Relaxed structures: GaP/AlP on In0.125Ga0.875P(001)

Each layer is strained to the substrate's lattice, and an alloy is one quasirandom cell.

A superlattice of the two layers (Al6Ga6P12), relaxed in r2SCAN:
24
Lattice="3.8827 0 0 0 3.8827 0 0 0 32.4703" pbc="T T T"
Ga 0 0 0.664
P 1.941 0 2.013
Ga 1.941 1.941 3.361
P 0 1.941 4.709
Ga 0 0 6.057
P 1.941 0 7.404
Ga 1.941 1.941 8.752
P 0 1.941 10.1
Ga 0 0 11.447
P 1.941 0 12.795
Ga 1.941 1.941 14.143
P 0 1.941 15.499
Al 0 0 16.85
P 1.941 0 18.206
Al 1.941 1.941 19.563
P 0 1.941 20.922
Al 0 0 22.279
P 1.941 0 23.638
Al 1.941 1.941 24.996
P 0 1.941 26.354
Al 0 0 27.712
P 1.941 0 29.07
Al 1.941 1.941 30.428
P 0 1.941 31.779
